Relaxed point defects in BaNiO2 (Cmcm)

Each is one defect in a periodic cell, named by the atoms that it adds and removes. Nearby atoms may have rearranged, and its site needn't be the most stable one. Unless it was free, the lattice is the bulk crystal's, which may come from another functional.

One Ba vacancy (Ba17Ni18O36, charge -2), loosely relaxed in r2SCAN+rVV10:
71
Lattice="-6.1257 -8.1621 0 6.1257 -8.1621 0 0 0 11.2873" pbc="T T T"
Ni 0.013 -15.359 0.939
O 0.002 -13.545 0.938
Ba -4.055 -10.846 0.941
Ba 4.084 -10.846 0.941
O -2.289 -8.954 0.938
O 2.339 -8.944 0.94
Ni -2.095 -7.133 0.934
Ni 2.113 -7.128 0.943
O -1.999 -5.288 0.933
O 2.003 -5.287 0.944
O 0.047 -0.892 0.939
O -0.045 -15.538 2.821
Ba -2.013 -13.598 2.771
Ba 1.997 -13.592 2.772
Ni -2.062 -9.195 2.795
Ni 2.059 -9.196 2.785
O -2.024 -7.327 2.817
O 1.976 -7.333 2.817
Ba -0.005 -5.52 2.835
Ni -0.005 -1.062 2.829
O -2.184 -11.034 2.877
O 2.193 -11.033 2.872
O 0.005 -2.907 2.867
Ba -0.013 -10.802 4.531
Ni 0 -15.307 4.691
O 0.006 -13.455 4.681
Ba -4.083 -10.805 4.723
Ba 4.064 -10.809 4.731
O -2.066 -8.975 4.702
O 2.002 -8.976 4.697
Ni -2.091 -7.131 4.698
Ni 2.075 -7.133 4.694
O -2.059 -5.279 4.713
O 2.062 -5.282 4.719
O -0.029 -0.827 4.71
O -0.027 -15.504 6.583
O -1.974 -11.035 6.581
O 1.98 -11.037 6.583
Ni -1.996 -9.186 6.585
Ni 1.99 -9.188 6.583
O -2.087 -7.332 6.587
O 2.007 -7.334 6.583
Ba -4.109 -5.487 6.589
Ba -0.021 -5.53 6.591
Ba 4.101 -5.479 6.589
O 0.001 -2.891 6.59
Ni -0.009 -1.035 6.584
Ba -4.064 -10.795 8.441
Ba 4.07 -10.796 8.434
Ni 0.002 -15.307 8.475
O 0.007 -13.457 8.489
O -2.011 -8.975 8.47
O 2.009 -8.972 8.467
Ni -2.066 -7.132 8.481
Ni 2.076 -7.129 8.47
O -2.063 -5.277 8.469
O 2.072 -5.277 8.451
O -0.004 -0.827 8.458
Ba 0.004 -10.811 8.627
O 0.054 -15.538 10.345
O -2.19 -11.036 10.291
O 2.187 -11.032 10.294
Ba 0.035 -5.514 10.333
O -0.001 -2.905 10.297
Ni 0.007 -1.061 10.337
Ba -1.992 -13.605 10.394
Ba 2.028 -13.605 10.395
Ni -2.036 -9.202 10.374
Ni 2.078 -9.193 10.378
O -1.91 -7.342 10.355
O 2.077 -7.328 10.351

One Ba vacancy (Ba17Ni18O36, charge -1, atomic moments summing to 1 μB), loosely relaxed in r2SCAN+rVV10:
71
Lattice="-6.1257 -8.1621 0 6.1257 -8.1621 0 0 0 11.2873" pbc="T T T"
Ni -0.001 -15.36 0.939
O -0.003 -13.544 0.942
Ba -4.071 -10.848 0.94
Ba 4.068 -10.844 0.931
O 2.173 -8.954 0.936
Ni -2.07 -7.138 0.943
Ni 2.083 -7.133 0.938
O -1.999 -5.295 0.935
O 2.019 -5.299 0.939
O 0.001 -0.891 0.933
O -2.194 -8.958 0.951
O -0.026 -15.541 2.824
Ba -2.007 -13.592 2.763
Ba 1.984 -13.586 2.763
Ni -2.076 -9.194 2.801
Ni 2.064 -9.194 2.793
O -2.088 -7.329 2.821
O 2.001 -7.331 2.813
Ba -0.008 -5.514 2.824
Ni 0.002 -1.064 2.828
O -2.205 -11.026 2.883
O 2.206 -11.021 2.877
O 0.002 -2.913 2.854
Ba -0.008 -10.819 4.517
Ni -0.007 -15.301 4.694
O 0.001 -13.441 4.674
Ba -4.092 -10.817 4.729
Ba 4.086 -10.817 4.735
O -2.018 -8.971 4.699
O 2.019 -8.974 4.689
Ni -2.068 -7.129 4.703
Ni 2.07 -7.125 4.694
O -2.056 -5.281 4.716
O 2.06 -5.274 4.714
O -0.013 -0.828 4.713
O -0.004 -15.501 6.582
Ba -2.008 -13.631 6.579
O -1.965 -11.028 6.579
O 1.965 -11.034 6.58
Ni -1.985 -9.184 6.588
Ni 1.992 -9.193 6.58
O -2.039 -7.332 6.592
O 2.053 -7.34 6.58
Ba -4.107 -5.482 6.587
Ba 0.006 -5.504 6.585
O 0.007 -2.896 6.598
Ni -0.004 -1.033 6.588
Ba -4.069 -10.811 8.445
Ba 4.087 -10.803 8.44
Ni 0.004 -15.302 8.474
O 0.003 -13.447 8.49
O -2.015 -8.974 8.476
O 2.036 -8.974 8.472
Ni -2.06 -7.125 8.481
Ni 2.074 -7.124 8.464
O -2.055 -5.271 8.469
O 2.073 -5.274 8.45
O 0.012 -0.824 8.461
Ba 0.007 -10.822 8.625
O 0.063 -15.538 10.345
O -2.194 -11.036 10.295
O 2.189 -11.025 10.284
O 2.061 -7.332 10.348
Ba 0.018 -5.512 10.344
O -0.001 -2.921 10.304
Ni 0.018 -1.067 10.335
Ba -1.986 -13.619 10.404
Ba 2.014 -13.605 10.406
Ni -2.056 -9.206 10.38
Ni 2.072 -9.195 10.367
O -2.012 -7.341 10.356

One Ni vacancy (Ba18Ni17O36, charge -2), loosely relaxed in r2SCAN+rVV10:
71
Lattice="-6.1257 -8.1621 0 6.1257 -8.1621 0 0 0 11.2873" pbc="T T T"
O 0.013 -13.085 0.938
Ba 4.083 -10.865 0.939
Ba -0.032 -10.633 0.941
O -2.269 -8.97 0.944
O 2.158 -8.967 0.941
Ni -2.044 -7.14 0.939
Ni 2.039 -7.129 0.946
O -1.964 -5.311 0.939
O 1.996 -5.292 0.945
Ba 1.947 -2.668 0.939
O -0.233 -0.991 0.936
Ba -1.866 -13.732 2.711
Ba 1.934 -13.713 2.721
O -2.052 -11.032 2.835
O 2.03 -11.021 2.841
Ni -2.079 -9.184 2.824
Ni 2.081 -9.178 2.827
O -2.078 -7.334 2.821
O 2.18 -7.331 2.822
Ba 0.016 -5.516 2.833
O 0.008 -2.899 2.841
Ni 0.026 -0.985 2.773
O 0.078 -15.499 2.916
Ni 0.031 -15.348 4.716
O 0.018 -13.461 4.706
Ba -4.069 -10.817 4.679
Ba 0.017 -10.828 4.685
Ba 4.111 -10.816 4.675
O -1.941 -8.973 4.703
O 2.068 -8.976 4.707
Ni -2.038 -7.124 4.699
Ni 2.061 -7.125 4.698
O -2.065 -5.28 4.701
O 2.055 -5.282 4.701
O 0.045 -0.869 4.711
O -0.09 -15.525 6.581
O -2.04 -11.035 6.583
O 2.044 -11.042 6.587
Ni -2.036 -9.185 6.583
Ni 2.043 -9.189 6.587
O -1.995 -7.334 6.585
O 2.007 -7.338 6.584
Ba -4.105 -5.545 6.588
Ba 0.002 -5.505 6.589
Ba 4.096 -5.525 6.579
O 0.015 -2.907 6.582
Ni -0.004 -1.045 6.582
Ni 0.007 -15.348 8.449
O 0.006 -13.462 8.461
Ba -4.086 -10.816 8.489
Ba -0.006 -10.83 8.49
Ba 4.09 -10.818 8.494
O -1.984 -8.976 8.468
O 1.986 -8.974 8.465
Ni -2.045 -7.125 8.473
Ni 2.051 -7.124 8.47
O -2.062 -5.28 8.469
O 2.072 -5.281 8.467
O -0.009 -0.869 8.452
O 0.04 -15.5 10.248
O -2.055 -11.032 10.338
O 2.036 -11.022 10.328
Ni 2.067 -9.178 10.343
O -2.15 -7.336 10.349
Ba -0.004 -5.513 10.332
O 0.01 -2.899 10.322
Ba 1.907 -13.715 10.447
Ni -2.095 -9.184 10.351
O 2.089 -7.328 10.351
Ni 0.019 -0.986 10.385
Ba -1.896 -13.732 10.455

One Ni vacancy (Ba18Ni17O36, charge -1, atomic moments summing to 1 μB), relaxed in r2SCAN+rVV10:
71
Lattice="-6.1257 -8.1621 0 6.1257 -8.1621 0 0 0 11.2873" pbc="T T T"
O 0.008 -13.113 0.94
Ba 4.062 -10.848 0.938
Ba -0.015 -10.661 0.938
O -2.231 -8.968 0.937
O 2.139 -8.954 0.939
Ni -2.053 -7.128 0.945
Ni 2.044 -7.112 0.945
O -1.977 -5.29 0.947
O 2.007 -5.271 0.943
Ba 1.98 -2.658 0.939
O -0.258 -0.84 0.937
Ba -1.89 -13.715 2.712
Ba 1.926 -13.693 2.716
O -2.05 -11.035 2.832
O 2.034 -11.027 2.843
Ni -2.076 -9.184 2.826
Ni 2.076 -9.178 2.824
O -2.077 -7.336 2.821
O 2.129 -7.327 2.826
Ba 0.017 -5.506 2.829
O 0.007 -2.867 2.795
Ni 0.018 -0.994 2.764
O 0.053 -15.513 2.972
Ni 0.026 -15.378 4.741
O 0.013 -13.5 4.724
Ba -4.053 -10.843 4.682
Ba 0.009 -10.845 4.682
Ba 4.09 -10.83 4.678
O -1.97 -8.978 4.711
O 2.042 -8.982 4.706
Ni -2.042 -7.121 4.694
Ni 2.064 -7.126 4.7
O -2.056 -5.268 4.691
O 2.066 -5.273 4.704
O 0.043 -0.897 4.712
O 0.005 -15.556 6.58
O -2.028 -11.051 6.591
O 2.039 -11.047 6.589
Ni -2.03 -9.191 6.591
Ni 2.045 -9.194 6.59
O -2.024 -7.334 6.582
O 2.043 -7.341 6.584
Ba -4.07 -5.508 6.582
Ba 0.007 -5.512 6.583
Ba 4.093 -5.507 6.586
O 0.001 -2.914 6.582
Ni 0.007 -1.076 6.581
Ni 0.011 -15.376 8.418
O 0.012 -13.5 8.438
O 0.006 -0.897 8.449
Ba -4.066 -10.845 8.489
Ba -0.007 -10.848 8.493
Ba 4.074 -10.831 8.491
O -2.013 -8.971 8.468
O 1.998 -8.972 8.47
Ni -2.05 -7.119 8.474
Ni 2.053 -7.118 8.471
O -2.047 -5.272 8.468
O 2.066 -5.274 8.467
O 0.031 -15.512 10.187
O -2.051 -11.039 10.334
O 2.038 -11.028 10.322
Ni -2.088 -9.182 10.344
Ni 2.068 -9.172 10.344
O 2.086 -7.318 10.35
Ba -0.004 -5.508 10.345
Ba -1.903 -13.714 10.449
O -2.132 -7.328 10.356
O 0.004 -2.868 10.369
Ni 0.009 -0.993 10.397
Ba 1.91 -13.694 10.453

One interstitial O atom (Ba18Ni18O37, charge -2), loosely relaxed in r2SCAN+rVV10:
73
Lattice="-6.1257 -8.1621 0 6.1257 -8.1621 0 0 0 11.2873" pbc="T T T"
Ni 0.047 -15.28 0.933
Ba -4.103 -10.804 0.942
Ba -0.034 -10.788 0.948
Ba 4.065 -10.757 0.926
O 1.952 -8.968 0.941
Ni 1.97 -7.121 0.945
O 0.021 -0.805 0.932
O 0.014 -13.423 0.971
O -2.22 -8.883 0.965
Ni -2.068 -7.057 0.954
O 2.004 -5.269 0.967
O -2.032 -5.2 0.996
O 0.038 -15.485 2.816
O -2.047 -10.997 2.821
O 2.063 -11.015 2.817
Ni 2.041 -9.168 2.822
Ni -2.039 -9.131 2.82
O -2.01 -7.282 2.816
O 2.094 -7.323 2.821
Ba -4.079 -5.452 2.812
Ba 0.005 -5.461 2.815
Ba 4.088 -5.491 2.824
O -0.041 -2.855 2.816
Ni 0.015 -1.009 2.818
O -2.061 -5.201 4.634
Ni 0.067 -15.29 4.698
O 0.034 -13.438 4.666
Ba -4.053 -10.789 4.685
Ba 0.025 -10.813 4.703
Ba 4.089 -10.757 4.707
O 2.046 -8.966 4.707
O -1.859 -8.881 4.671
Ni -2.018 -7.056 4.679
Ni 1.991 -7.119 4.699
O 2.004 -5.26 4.669
O 0.074 -0.811 4.7
O -2.048 -10.925 6.331
Ni -2.041 -9.119 6.514
Ba 4.089 -5.576 6.526
Ba -4.033 -5.485 6.529
Ba -0.04 -5.47 6.534
O 0.042 -15.501 6.577
O 2.041 -11.025 6.581
Ni 2.007 -9.182 6.61
O -2.012 -7.277 6.573
O 2.009 -7.336 6.581
O 0.009 -2.862 6.573
Ni 0.032 -1.023 6.602
Ni 0.127 -15.302 8.461
O 0.476 -13.527 8.452
O -2.051 -12.48 8.462
Ba -3.975 -10.944 8.46
Ba -0.124 -10.935 8.464
Ba 4.079 -10.855 8.467
O -2.052 -8.977 8.459
O 2.235 -8.959 8.468
Ni -2.05 -7.117 8.461
Ni 1.901 -7.14 8.465
O 1.556 -5.365 8.471
O -2.048 -5.276 8.461
O -0.216 -0.797 8.458
O 0 -15.496 10.342
Ni 1.987 -9.181 10.324
O -2.122 -7.279 10.347
O -0.003 -2.858 10.346
Ni 0.013 -1.016 10.317
O 2.035 -11.02 10.356
Ni -2.062 -9.118 10.405
O 1.92 -7.339 10.352
Ba 4.06 -5.573 10.399
Ba -4.069 -5.465 10.401
Ba -0.072 -5.483 10.39
O -2.043 -10.923 10.592

One interstitial O atom (Ba18Ni18O37, charge -1, atomic moments summing to 0.9 μB), loosely relaxed in r2SCAN+rVV10:
73
Lattice="-6.1257 -8.1621 0 6.1257 -8.1621 0 0 0 11.2873" pbc="T T T"
Ni 0.064 -15.278 0.948
Ba -4.083 -10.793 0.947
Ba 4.077 -10.765 0.923
O 1.992 -8.966 0.939
Ni -2.053 -7.059 0.947
O 0.019 -0.805 0.934
O 0.042 -13.417 0.98
Ba -0.018 -10.794 0.959
O -2.116 -8.894 0.961
Ni 1.972 -7.115 0.952
O 1.996 -5.258 0.972
O -2.031 -5.203 0.967
O 0.006 -15.493 2.82
O -2.048 -11.011 2.818
O 2.079 -11.016 2.818
Ni 2.05 -9.174 2.821
Ni -2.034 -9.139 2.817
O -2.017 -7.282 2.815
O 2.066 -7.327 2.821
Ba -4.071 -5.455 2.818
Ba -0.005 -5.454 2.816
Ba 4.088 -5.48 2.821
O -0.032 -2.859 2.816
Ni 0.012 -1.018 2.819
Ni 0.079 -15.285 4.691
O 0.049 -13.426 4.659
Ba -4.055 -10.793 4.694
Ba 0.012 -10.806 4.686
Ba 4.091 -10.758 4.707
O 2.038 -8.964 4.704
O -1.964 -8.891 4.672
Ni -2.023 -7.058 4.686
Ni 1.979 -7.116 4.692
O 1.996 -5.257 4.665
O -2.042 -5.202 4.667
O 0.065 -0.81 4.701
O -2.02 -10.936 6.369
Ni -2.026 -9.12 6.527
Ba 4.098 -5.607 6.456
Ba -4.048 -5.462 6.547
Ba -0.043 -5.449 6.542
O 0.093 -15.503 6.572
O 2.033 -11.028 6.578
Ni 1.992 -9.19 6.588
O -2.033 -7.274 6.578
O 1.969 -7.341 6.581
O -0.003 -2.865 6.585
Ni 0.034 -1.025 6.59
Ni 0.1 -15.298 8.462
O 0.32 -13.507 8.456
O -2.189 -12.583 8.459
Ba -3.999 -10.864 8.456
Ba -0.157 -10.931 8.458
Ba 4.064 -10.81 8.468
O -2.054 -8.961 8.458
O 2.032 -8.981 8.463
Ni 1.909 -7.155 8.465
Ni -2.046 -7.096 8.459
O 1.726 -5.386 8.469
O -2.035 -5.239 8.459
O -0.108 -0.807 8.462
O 2.024 -11.024 10.349
Ni 1.982 -9.189 10.34
O -2.059 -7.274 10.342
O -0.002 -2.861 10.339
Ni 0.018 -1.019 10.334
O 0.061 -15.498 10.352
Ni -2.041 -9.119 10.391
O 1.929 -7.341 10.351
Ba -4.061 -5.459 10.376
Ba -0.056 -5.452 10.386
Ba 4.082 -5.598 10.474
O -2.027 -10.934 10.552

One interstitial Ni atom (Ba18Ni19O36, charge +2), loosely relaxed in r2SCAN+rVV10:
73
Lattice="-6.1257 -8.1621 0 6.1257 -8.1621 0 0 0 11.2873" pbc="T T T"
Ba -4.099 -10.809 0.932
Ba 0.025 -10.82 0.94
O -1.992 -9.019 0.935
O 1.995 -8.95 0.94
Ni -2.027 -7.173 0.94
Ni 2.04 -7.107 0.949
O -2.04 -5.322 0.941
O 2.038 -5.268 0.944
O 0.079 -0.794 0.941
Ni 0.024 -15.276 0.952
O 0.02 -13.436 0.95
Ba 4.084 -10.826 0.974
O -0.099 -15.494 2.819
O -2.049 -11.043 2.821
O 2.015 -11.021 2.817
Ni -2.037 -9.213 2.819
Ni 2.055 -9.17 2.82
O -2.04 -7.37 2.818
O 2.055 -7.328 2.82
Ba -4.085 -5.526 2.821
Ba 0.002 -5.508 2.819
Ba 4.076 -5.487 2.823
O 0.029 -2.857 2.815
Ni -0.033 -1.009 2.82
Ni 0.029 -15.277 4.686
O 0.022 -13.439 4.689
Ba -4.096 -10.817 4.699
Ba 0.032 -10.829 4.689
Ba 4.087 -10.825 4.66
O -1.98 -9.02 4.703
O 1.993 -8.951 4.7
Ni -2.028 -7.174 4.696
Ni 2.036 -7.108 4.69
O -2.04 -5.324 4.698
O 2.038 -5.27 4.692
O 0.081 -0.794 4.697
O 2.134 -10.995 6.544
Ba 4.099 -5.56 6.519
O -0.122 -2.837 6.535
O 0.052 -15.467 6.579
O -2.052 -11.081 6.619
Ni -2.056 -9.227 6.577
Ni 2.147 -9.129 6.562
O -2.028 -7.399 6.585
O 2.034 -7.298 6.579
Ba -4.05 -5.521 6.551
Ba -0.018 -5.532 6.55
Ni -0.111 -0.969 6.557
Ni -0.049 -15.234 8.462
O 0.043 -13.393 8.463
Ni -2.058 -11.3 8.469
Ba 0.421 -10.73 8.458
O -2.336 -9.108 8.461
O 2.284 -8.896 8.464
Ni -2.055 -7.22 8.464
Ni 2.11 -7.066 8.463
O -2.01 -5.381 8.46
O 2.046 -5.227 8.463
Ba -2.053 -2.737 8.461
Ba 1.567 -2.579 8.457
O -0.313 -0.729 8.461
O 0.042 -15.465 10.347
O -2.033 -11.08 10.313
Ni -2.056 -9.226 10.347
O -2.07 -7.399 10.34
O 2.006 -7.297 10.347
O 2.129 -10.993 10.376
Ni 2.141 -9.127 10.363
Ba 4.093 -5.569 10.405
Ba -4.056 -5.517 10.37
Ba -0.029 -5.53 10.375
O -0.116 -2.836 10.386
Ni -0.115 -0.968 10.364

One interstitial Ni atom (Ba18Ni19O36, charge +1, atomic moments summing to 3 μB), loosely relaxed in r2SCAN+rVV10:
73
Lattice="-6.1257 -8.1621 0 6.1257 -8.1621 0 0 0 11.2873" pbc="T T T"
Ba -4.1 -10.815 0.928
Ba 0.011 -10.824 0.93
O -2.049 -9.012 0.936
O 2.026 -8.957 0.939
Ni -2.018 -7.16 0.928
Ni 2.034 -7.109 0.948
O -2.013 -5.307 0.925
O 0.031 -0.8 0.945
Ni 0.035 -15.275 0.957
O 0.035 -13.429 0.957
Ba 4.074 -10.832 0.976
O 2.036 -5.265 0.951
O -0.069 -15.497 2.823
O -2.042 -11.042 2.829
O 2.006 -11.042 2.811
Ni -2.06 -9.189 2.818
Ni 2.033 -9.181 2.815
O -2.082 -7.342 2.813
O 2.042 -7.332 2.821
Ba -4.084 -5.516 2.817
Ba -0.005 -5.51 2.814
Ba 4.081 -5.496 2.83
O 0.02 -2.878 2.819
Ni -0.024 -1.021 2.821
Ni 0.049 -15.284 4.685
O 0.043 -13.439 4.687
Ba -4.095 -10.843 4.713
Ba 0.011 -10.848 4.697
Ba 4.071 -10.807 4.66
O -2.046 -9.002 4.666
O 1.986 -8.963 4.694
Ni -2.028 -7.146 4.696
Ni 2.009 -7.115 4.69
O -2.015 -5.292 4.698
O 2.024 -5.271 4.688
O 0.053 -0.807 4.698
Ba 4.109 -5.604 6.5
O 0.068 -15.471 6.578
O -2.035 -11.172 6.599
O 2.1 -11 6.557
Ni -2.037 -9.245 6.567
Ni 2.094 -9.134 6.567
O -2.04 -7.347 6.578
O 1.995 -7.298 6.577
Ba -4.046 -5.516 6.565
Ba -0.01 -5.499 6.575
O -0.123 -2.84 6.562
Ni -0.117 -0.971 6.564
Ni -0.022 -15.23 8.466
O 0.088 -13.384 8.466
Ni -2.178 -11.531 8.459
Ba 4.038 -10.88 8.468
Ba 0.333 -10.732 8.472
O -2.039 -9.094 8.484
O 2.223 -8.89 8.464
Ni -2.025 -7.19 8.456
Ni 2.116 -7.039 8.46
O -2.028 -5.341 8.467
O 2.153 -5.149 8.46
Ba 1.599 -2.458 8.476
O -0.363 -0.722 8.466
O -2.068 -11.099 10.315
Ni -2.024 -9.224 10.34
O -1.969 -7.384 10.333
O 2.053 -7.293 10.345
Ba 0.007 -5.502 10.347
O 0.033 -15.468 10.352
O 2.093 -11.013 10.376
Ni 2.111 -9.137 10.358
Ba 4.115 -5.578 10.425
Ba -4.041 -5.532 10.362
O -0.113 -2.845 10.371
Ni -0.129 -0.972 10.367

O in place of one Ba atom (Ba17Ni18O37, charge -2), relaxed in r2SCAN+rVV10:
72
Lattice="-6.1257 -8.1621 0 6.1257 -8.1621 0 0 0 11.2873" pbc="T T T"
O 0.329 -13.557 0.681
Ni 0.038 -15.349 0.9
Ba -4.068 -10.826 0.941
Ba 4.076 -10.817 0.932
O -2.319 -8.92 0.917
Ni -2.086 -7.106 0.915
O -1.987 -5.263 0.907
O -0.041 -0.857 0.928
O 2.312 -8.926 0.959
Ni 2.081 -7.116 0.959
O 1.984 -5.272 0.971
O -0.415 -12.557 1.435
O -0.113 -15.469 2.794
Ba 1.973 -13.532 2.774
Ni -2.138 -9.161 2.781
Ni 2.041 -9.179 2.803
O -2.152 -7.292 2.799
O 1.798 -7.336 2.826
Ba -0.072 -5.463 2.826
Ni -0.02 -1.009 2.819
O -2.291 -11.001 2.9
O 2.269 -10.997 2.885
Ba 3.957 -5.494 2.894
O 0.003 -2.849 2.861
Ba -0.047 -10.823 4.421
Ni -0.013 -15.274 4.686
O 0.011 -13.436 4.714
Ba -4.106 -10.756 4.737
O 1.91 -8.965 4.71
O -2.016 -8.941 4.678
Ni -2.072 -7.1 4.684
Ni 1.987 -7.125 4.707
O 2.005 -5.259 4.737
O -2.079 -5.244 4.705
O -0.092 -0.788 4.696
Ba 4.046 -10.763 4.752
O -0.04 -15.475 6.579
Ba 2.01 -13.613 6.566
O -1.958 -11.013 6.555
O 1.972 -11.015 6.594
Ni -1.999 -9.167 6.558
Ni 1.985 -9.168 6.595
O -2.115 -7.314 6.568
O 2.036 -7.314 6.597
Ba -0.005 -5.492 6.58
Ba 4.096 -5.458 6.609
O -0.003 -2.861 6.578
Ni 0.001 -1.003 6.575
Ba -4.042 -10.786 8.413
Ba 4.1 -10.759 8.433
O -1.953 -8.961 8.448
O -1.978 -5.253 8.422
O 0.075 -0.804 8.447
Ni 0.017 -15.284 8.482
O -0.01 -13.437 8.502
O 2.04 -8.949 8.483
Ni -1.991 -7.12 8.452
Ni 2.098 -7.106 8.488
O 2.108 -5.253 8.479
Ba 0.028 -10.789 8.639
Ba -3.912 -5.438 10.241
O 0.264 -15.538 10.33
O -2.233 -10.997 10.264
O 2.213 -11.015 10.285
O -1.811 -7.327 10.335
Ba 0.091 -5.491 10.334
O -0.014 -2.885 10.29
Ni 0.054 -1.047 10.321
Ni -2.032 -9.176 10.358
Ni 2.12 -9.172 10.386
O 2.234 -7.304 10.366
Ba -1.943 -13.509 10.479

O in place of one Ba atom (Ba17Ni18O37, charge -1, atomic moments summing to 1 μB), loosely relaxed in r2SCAN+rVV10:
72
Lattice="-6.1257 -8.1621 0 6.1257 -8.1621 0 0 0 11.2873" pbc="T T T"
O 0.317 -13.547 0.689
Ni 0.034 -15.346 0.909
Ba -4.063 -10.828 0.943
Ba 4.068 -10.815 0.931
O -2.187 -8.932 0.922
Ni -2.064 -7.107 0.912
O -2.003 -5.267 0.905
O -0.035 -0.857 0.931
O 2.162 -8.944 0.957
Ni 2.055 -7.126 0.959
O 2.001 -5.284 0.968
O -0.414 -12.537 1.443
O -0.086 -15.471 2.796
Ba 1.972 -13.528 2.77
Ni -2.132 -9.161 2.786
Ni 2.041 -9.177 2.807
O -2.129 -7.293 2.79
O 1.814 -7.333 2.829
Ba -0.068 -5.448 2.827
Ni -0.018 -1.012 2.823
O -2.295 -10.993 2.908
O 2.277 -10.989 2.889
Ba 3.973 -5.495 2.898
O 0 -2.853 2.857
Ba -0.036 -10.848 4.426
Ni -0.005 -15.268 4.69
O 0.009 -13.43 4.716
Ba -4.112 -10.772 4.748
O 1.962 -8.966 4.701
O -2.02 -8.938 4.671
Ni -2.068 -7.096 4.679
Ni 1.989 -7.122 4.713
O 2.005 -5.26 4.74
O -2.074 -5.249 4.702
O -0.043 -0.786 4.705
Ba 4.074 -10.772 4.751
O -0.014 -15.467 6.581
Ba -2.017 -13.613 6.608
Ba 2.018 -13.612 6.561
O -1.952 -11.008 6.554
O 1.967 -11.015 6.588
Ni -1.981 -9.168 6.554
Ni 1.98 -9.176 6.592
O -2.058 -7.316 6.565
O 2.049 -7.323 6.596
Ba 0.007 -5.478 6.58
O -0.006 -2.864 6.585
Ni 0.004 -0.997 6.583
Ba -4.063 -10.793 8.41
Ba 4.114 -10.772 8.429
O -1.98 -8.959 8.447
Ni -1.989 -7.114 8.441
O -1.979 -5.252 8.417
Ni 0.011 -15.272 8.481
O -0.01 -13.427 8.499
O 2.041 -8.954 8.484
Ni 2.095 -7.105 8.488
O 2.107 -5.252 8.481
O 0.051 -0.794 8.451
Ba 0.019 -10.809 8.628
Ba -3.939 -5.437 10.239
O 0.204 -15.529 10.34
O -2.235 -10.992 10.259
O 2.217 -11.01 10.275
O -1.885 -7.324 10.327
Ba 0.071 -5.479 10.332
O -0.005 -2.89 10.298
Ni 0.047 -1.046 10.325
Ni -2.038 -9.179 10.351
Ni 2.095 -9.18 10.377
O 2.17 -7.312 10.369
Ba -1.947 -13.51 10.482

O in place of one Ni atom (Ba18Ni17O37, charge -2), relaxed in r2SCAN+rVV10:
72
Lattice="-6.1257 -8.1621 0 6.1257 -8.1621 0 0 0 11.2873" pbc="T T T"
O 0.02 -14.204 0.927
Ba -0.017 -10.395 0.941
O -2.319 -8.968 0.942
O 2.253 -8.962 0.938
Ni -2.056 -7.147 0.936
Ni 2.068 -7.134 0.942
O -1.959 -5.327 0.934
O 2.001 -5.307 0.941
Ba -2.022 -2.729 0.939
Ba 1.951 -2.703 0.944
O -0.173 -1.052 0.941
O 0.011 -12.746 0.972
Ba -1.862 -13.745 2.742
Ba 1.939 -13.724 2.742
O -2.059 -11.026 2.836
O 2.048 -11.015 2.839
Ni -2.113 -9.184 2.833
Ni 2.127 -9.178 2.831
O -2.089 -7.337 2.82
O 2.202 -7.331 2.823
Ba 0.025 -5.544 2.833
Ni 0.039 -1.04 2.798
O 0.002 -2.954 2.856
O 0.127 -15.57 2.986
O 0.016 -13.504 4.714
Ba -4.07 -10.854 4.681
Ba 0.021 -10.861 4.672
Ba 4.097 -10.848 4.687
O -1.919 -8.987 4.703
O 2.039 -8.992 4.707
Ni -2.039 -7.141 4.699
Ni 2.062 -7.142 4.702
O -2.074 -5.301 4.702
O 2.064 -5.302 4.704
O 0.032 -0.93 4.728
Ni 0.028 -15.407 4.75
O -0.183 -15.588 6.583
O -2.029 -11.055 6.58
O 2.035 -11.068 6.59
Ni -2.052 -9.205 6.579
Ni 2.045 -9.211 6.589
O -2.053 -7.353 6.582
O 1.991 -7.36 6.583
Ba -4.135 -5.57 6.582
Ba -0.007 -5.535 6.583
Ba 4.09 -5.541 6.58
O 0.021 -2.963 6.587
Ni -0.021 -1.106 6.586
Ni 0.003 -15.408 8.417
O -0.04 -0.931 8.444
O 0.009 -13.505 8.454
Ba -0.011 -10.859 8.492
Ba 4.073 -10.853 8.486
Ba -4.091 -10.848 8.487
O -1.982 -8.994 8.463
O 1.933 -8.986 8.465
Ni -2.051 -7.145 8.467
Ni 2.048 -7.139 8.464
O -2.064 -5.304 8.463
O 2.079 -5.299 8.462
O 0.094 -15.574 10.181
O -2.055 -11.027 10.338
O 2.039 -11.014 10.325
Ni -2.132 -9.186 10.34
Ni 2.12 -9.177 10.332
O -2.164 -7.339 10.343
O 2.164 -7.328 10.344
Ba 0.012 -5.541 10.332
O 0.006 -2.955 10.315
Ba -1.881 -13.744 10.431
Ba 1.916 -13.719 10.425
Ni 0.033 -1.041 10.373
